Relaxed crystal structures

Cs2RhN2 (P-3m1), relaxed in r2SCAN:
{"group": "P-3m1", "cell": {"a": 5.722, "c": 4.937}, "sites": [["Cs", "2d", "1/3", "2/3", 0.2997], ["Rh", "1a", 0, 0, 0], ["N", "2c", 0, 0, 0.3779]]}

Ba2RhN2 (I4/mmm), relaxed in r2SCAN:
{"group": "I4/mmm", "cell": {"a": 4.138, "c": 13.09}, "sites": [["Ba", "4e", 0, 0, 0.3574], ["Rh", "2a", 0, 0, 0], ["N", "4e", 0, 0, 0.1409]]}

Ca2RhN2 (I4/mmm), relaxed in r2SCAN:
{"group": "I4/mmm", "cell": {"a": 3.576, "c": 12.373}, "sites": [["Ca", "4e", 0, 0, 0.3487], ["Rh", "2a", 0, 0, 0], ["N", "4e", 0, 0, 0.1506]]}

LuZr2N2 (R-3m), relaxed in r2SCAN:
{"group": "R-3m", "cell": {"a": 3.3, "c": 23.912}, "sites": [["Lu", "3a", 0, 0, 0], ["Zr", "6c", 0, 0, 0.2228], ["N", "6c", 0, 0, 0.3917]]}

LuZr2N2 (P-3m1), relaxed in r2SCAN:
{"group": "P-3m1", "cell": {"a": 3.293, "c": 8.015}, "sites": [["Lu", "1a", 0, 0, 0], ["Zr", "2d", "1/3", "2/3", 0.3268], ["N", "2d", "1/3", "2/3", 0.8257]]}

LuZr2N2 (Immm), relaxed in r2SCAN:
{"group": "Immm", "cell": {"a": 3.339, "b": 10.141, "c": 4.518}, "sites": [["Lu", "2a", 0, 0, 0], ["Zr", "4g", 0, 0.3155, 0], ["N", "4h", 0, 0.3334, 0.5]]}

Ti2NbN2 (Immm), relaxed in r2SCAN:
{"group": "Immm", "cell": {"a": 3.003, "b": 9.176, "c": 4.231}, "sites": [["Nb", "2a", 0, 0, 0], ["Ti", "4g", 0, 0.3232, 0], ["N", "4h", 0, 0.3287, 0.5]]}

Zr2NbN2 (P4/nmm), relaxed in r2SCAN:
{"group": "P4/nmm", "origin": 2, "cell": {"a": 3.279, "c": 12.529}, "sites": [["Nb", "2c", 0.25, 0.25, 0.0573], ["N", "2c", 0.25, 0.25, 0.2316], ["Zr", "2c", 0.25, 0.25, 0.778], ["Zr", "2c", 0.25, 0.25, 0.4051], ["N", "2c", 0.25, 0.25, 0.5907]]}

Ti2NbN2 (I4/mmm), relaxed in r2SCAN:
{"group": "I4/mmm", "cell": {"a": 2.966, "c": 13.028}, "sites": [["Ti", "4e", 0, 0, 0.3282], ["Nb", "2a", 0, 0, 0], ["N", "4e", 0, 0, 0.1691]]}
